Relaxed surfaces of Ti2N (I41/amd)

Miller indices refer to the conventional cell with roughly a = 4.1 Å, c = 8.8 Å. A slab's termination, or an adsorbate's site, needn't be the most stable one. Unless it was free, the lattice is the bulk crystal's, which may come from another functional.

A (001) slab with C added as an adsorbate (CN16Ti32), relaxed in r2SCAN with the first 24 atoms held:
49
Lattice="8.2552 0 0 0 8.2552 0 0 0 21.6764" pbc="T T F"
N 2.064 3.096 6.147
N 6.191 3.096 6.147
N 2.064 7.223 6.147
N 6.191 7.223 6.147
Ti 0 3.096 6.34
Ti 4.128 3.096 6.34
Ti 0 7.223 6.34
Ti 4.128 7.223 6.34
Ti 2.064 1.032 6.49
Ti 6.191 1.032 6.49
Ti 2.064 5.16 6.49
Ti 6.191 5.16 6.49
Ti 2.064 3.096 8.353
Ti 6.191 3.096 8.353
Ti 2.064 7.223 8.353
Ti 6.191 7.223 8.353
N 2.064 1.032 8.521
N 6.191 1.032 8.521
N 2.064 5.16 8.521
N 6.191 5.16 8.521
Ti 0 1.032 8.599
Ti 4.128 1.032 8.599
Ti 0 5.16 8.599
Ti 4.128 5.16 8.599
Ti 2.064 1.031 10.569
Ti 6.191 1.035 10.601
Ti 2.064 5.162 10.564
Ti 6.191 5.157 10.565
N 0.006 1.033 10.677
N 4.122 1.033 10.677
N 4.13 5.16 10.658
N 8.253 5.16 10.658
Ti 0.032 3.104 10.809
Ti 4.095 3.104 10.809
Ti 0.028 7.217 10.809
Ti 4.1 7.217 10.809
Ti 4.153 1.033 12.715
Ti 8.23 1.033 12.715
Ti 0.024 5.161 12.68
Ti 4.104 5.161 12.68
Ti 2.064 7.218 12.849
C 6.191 1.033 12.915
Ti 6.191 3.041 12.861
Ti 2.064 3.103 12.85
Ti 6.191 7.28 12.86
N 0.031 3.12 13.007
N 4.097 3.12 13.007
N 0.03 7.201 13.007
N 4.097 7.201 13.007
